Relaxed structures: Fm-3m Xe(100) on Pnnm RuSb2(101)

5 cells of Xe(100) on 2 of RuSb2(101), with [031] along [1-1-1]; the film is strained by −1.1% and −2.1% in the plane and +2.5% along its normal. The learned potential PET-MAD placed the film on the substrate, for up to three pairs of terminations. DFT then relaxed up to 6 Å on each side of the interface, with the rest of the substrate held and the rest of the film rigid, and the same atoms of each slab alone.

The interface (Ru32Sb64Xe30), relaxed in r2SCAN+rVV10:
126
Lattice="6.6964 6.7652 0 -6.6964 6.7652 0 0 0 53.76" pbc="T T F"
Sb 2.377 2.922 6.785
Sb -5.718 6.298 6.793
Sb 0.979 6.298 6.793
Sb 2.377 9.687 6.785
Ru 0.081 3.941 7.344
Ru -3.424 7.328 7.348
Ru 3.272 7.328 7.348
Ru 0.081 10.707 7.344
Sb -0.964 1.546 7.562
Sb -2.373 4.936 7.556
Sb 4.323 4.936 7.556
Sb -0.964 8.311 7.562
Sb 0.96 4.754 9.583
Sb -4.303 8.145 9.584
Sb 2.394 8.145 9.584
Sb 0.96 11.519 9.583
Ru -0.013 2.309 10.078
Ru -3.334 5.695 10.078
Ru 3.362 5.695 10.078
Ru -0.013 9.074 10.078
Sb -2.395 3.307 10.537
Sb -0.946 6.682 10.537
Sb 5.75 6.682 10.537
Sb -2.395 10.072 10.537
Sb 0.948 3.236 12.354
Sb -4.296 6.618 12.354
Sb 2.4 6.618 12.354
Sb 0.948 10.001 12.354
Ru 0 0.809 12.867
Ru -3.348 4.191 12.867
Ru 3.348 4.191 12.867
Ru 0 7.574 12.867
Sb -0.948 5.147 13.38
Sb -2.4 8.53 13.38
Sb 4.296 8.53 13.38
Sb -0.948 11.912 13.38
Sb 0.948 1.721 15.174
Sb -4.296 5.103 15.174
Sb 2.4 5.103 15.174
Sb 0.948 8.486 15.174
Ru 0 6.059 15.687
Ru -3.348 9.442 15.687
Ru 3.348 9.442 15.687
Ru 0 12.824 15.687
Sb -0.948 3.632 16.201
Sb -2.4 7.015 16.201
Sb 4.296 7.015 16.201
Sb -0.948 10.398 16.201
Sb 2.4 3.589 17.994
Sb -5.748 6.971 17.994
Sb 0.948 6.971 17.994
Sb 2.4 10.354 17.994
Ru 0 4.544 18.507
Ru -3.348 7.927 18.507
Ru 3.348 7.927 18.507
Ru 0 11.31 18.507
Sb -0.948 2.118 19.021
Sb -2.4 5.5 19.021
Sb 4.296 5.5 19.021
Sb -0.948 8.883 19.021
Sb 0.948 5.456 20.814
Sb -4.296 8.839 20.814
Sb 2.4 8.839 20.814
Sb 0.948 12.222 20.814
Ru 0 3.03 21.327
Ru -3.348 6.412 21.327
Ru 3.348 6.412 21.327
Ru 0 9.795 21.327
Sb -2.4 3.985 21.841
Sb -0.948 7.368 21.841
Sb 5.748 7.368 21.841
Sb -2.4 10.751 21.841
Sb 0.96 3.914 23.655
Sb -4.31 7.299 23.651
Sb 2.39 7.299 23.653
Sb 0.958 10.685 23.652
Ru 0.019 1.533 24.137
Ru -3.368 4.918 24.139
Ru 3.326 4.917 24.139
Ru 0.021 8.301 24.14
Sb -2.379 2.459 24.617
Sb -0.964 5.843 24.614
Sb 5.721 5.848 24.615
Sb -2.379 9.228 24.605
Sb 0.983 2.274 26.601
Sb -4.345 5.661 26.588
Sb 2.369 5.659 26.598
Sb 0.988 9.049 26.588
Ru -0.068 6.672 26.832
Ru -3.275 10.051 26.816
Ru 3.421 10.054 26.826
Ru -0.083 13.432 26.823
Sb -0.991 4.297 27.399
Sb -2.364 7.674 27.392
Sb -0.994 11.057 27.437
Sb 4.335 7.685 27.452
Xe -4.352 4.44 30.64
Xe 0.993 7.139 30.555
Xe -0.231 3.004 31.05
Xe 4.971 5.776 31.226
Xe -3.035 8.554 31.159
Xe -1.628 5.741 34.094
Xe 3.673 8.569 34.072
Xe -0.311 9.884 34.119
Xe 2.331 4.491 34.158
Xe -5.702 7.151 34.163
Xe -0.314 3.124 37.279
Xe -4.332 4.478 37.279
Xe 5.043 5.831 37.279
Xe 1.025 7.184 37.279
Xe -2.993 8.537 37.279
Xe 2.365 4.478 40.415
Xe -1.653 5.831 40.415
Xe -5.671 7.184 40.415
Xe 3.704 8.537 40.415
Xe -0.314 9.89 40.415
Xe -0.322 3.118 43.628
Xe -4.34 4.471 43.628
Xe 5.035 5.824 43.628
Xe 1.017 7.177 43.628
Xe -3.001 8.53 43.628
Xe 2.349 4.477 46.85
Xe -1.669 5.83 46.85
Xe -5.687 7.183 46.85
Xe 3.688 8.536 46.85
Xe -0.329 9.889 46.85

The strained slab of Fm-3m Xe(100) alone (Xe30), relaxed in r2SCAN+rVV10:
30
Lattice="6.6964 6.7652 0 -6.6964 6.7652 0 0 0 30.24" pbc="T T F"
Xe -0.315 3.13 7.128
Xe -4.333 4.49 7.14
Xe 5.041 5.84 7.104
Xe -2.984 8.549 7.133
Xe 1.025 7.185 7.157
Xe 2.372 4.488 10.363
Xe -1.648 5.847 10.372
Xe -5.669 7.196 10.356
Xe 3.708 8.554 10.359
Xe -0.309 9.911 10.355
Xe -0.3 3.143 13.564
Xe -4.317 4.496 13.564
Xe 5.058 5.849 13.564
Xe 1.04 7.202 13.564
Xe -2.978 8.555 13.564
Xe 2.379 4.496 16.701
Xe -1.639 5.849 16.701
Xe -5.657 7.202 16.701
Xe 3.718 8.555 16.701
Xe -0.3 9.908 16.701
Xe -0.308 3.136 19.913
Xe -4.325 4.489 19.913
Xe 5.05 5.842 19.913
Xe 1.032 7.195 19.913
Xe -2.986 8.548 19.913
Xe 2.364 4.495 23.136
Xe -1.654 5.848 23.136
Xe -5.672 7.201 23.136
Xe 3.703 8.554 23.136
Xe -0.315 9.907 23.136
